Relaxed structures: Cu2WS4 on WSTe

In the stack, the two sheets are strained by up to about 3% to share a cell.

The stack (Cu10S35Te15W20), relaxed in r2SCAN+rVV10:
80
Lattice="12.0708 0 0 -0.2324 12.0685 0 0 0 23.4526" pbc="T T F"
S 6.975 0.267 6.998
S 3.737 1.071 6.997
S 0.502 1.875 6.999
S 9.337 2.68 7.004
S 6.105 3.483 6.997
S 2.869 4.29 6.995
S 11.703 5.093 6.999
S 8.474 5.9 7.002
S 5.239 6.704 6.995
S 2.006 7.508 6.994
S 10.836 8.31 7.002
S 7.608 9.117 7.002
S 4.373 9.919 6.996
S 1.139 10.727 6.998
S 9.971 11.529 7.006
W 12.066 0.003 8.475
W 8.832 0.809 8.484
W 5.596 1.609 8.472
W 2.368 2.42 8.472
W 11.199 3.223 8.477
W 7.967 4.027 8.48
W 4.73 4.831 8.47
W 1.496 5.637 8.47
W 10.335 6.44 8.482
W 7.098 7.244 8.477
W 3.868 8.049 8.472
W 0.627 8.853 8.469
W 9.468 9.657 8.485
W 6.232 10.462 8.474
W 3.006 11.268 8.473
Te 6.963 0.263 10.371
Te 3.734 1.074 10.374
Te 0.509 1.876 10.362
Te 9.338 2.683 10.385
Te 6.097 3.48 10.367
Te 2.867 4.297 10.367
Te 11.713 5.092 10.374
Te 8.47 5.901 10.38
Te 5.234 6.696 10.371
Te 2.001 7.515 10.358
Te 10.844 8.311 10.383
Te 7.6 9.118 10.375
Te 4.37 9.918 10.375
Te 1.142 10.726 10.355
Te 9.974 11.531 10.385
S 8.115 0.866 13.863
S 11.767 1.893 13.876
S 3.24 3.271 13.87
S 6.91 4.308 13.869
S 10.424 5.697 13.863
S 2.027 6.705 13.868
S 5.555 8.114 13.86
S 9.225 9.135 13.862
S 0.675 10.513 13.881
S 4.353 11.544 13.862
W 0.305 0.17 15.168
Cu 6.349 0.171 15.163
Cu 9.943 1.373 15.167
Cu 1.476 2.579 15.16
W 7.511 2.585 15.162
Cu 5.073 3.796 15.166
W 2.632 4.99 15.168
Cu 8.667 4.999 15.169
Cu 0.187 6.197 15.165
Cu 3.787 7.412 15.16
W 9.824 7.415 15.162
Cu 7.389 8.623 15.157
W 4.953 9.827 15.164
Cu 10.985 9.824 15.174
Cu 2.517 11.032 15.164
S 5.783 2.001 16.447
S 3.226 9.24 16.449
S 2.035 0.752 16.45
S 9.235 3.166 16.453
S 0.905 4.412 16.454
S 4.357 5.581 16.452
S 8.099 6.834 16.45
S 11.552 7.993 16.451
S 6.679 10.409 16.452
S 10.419 11.654 16.457
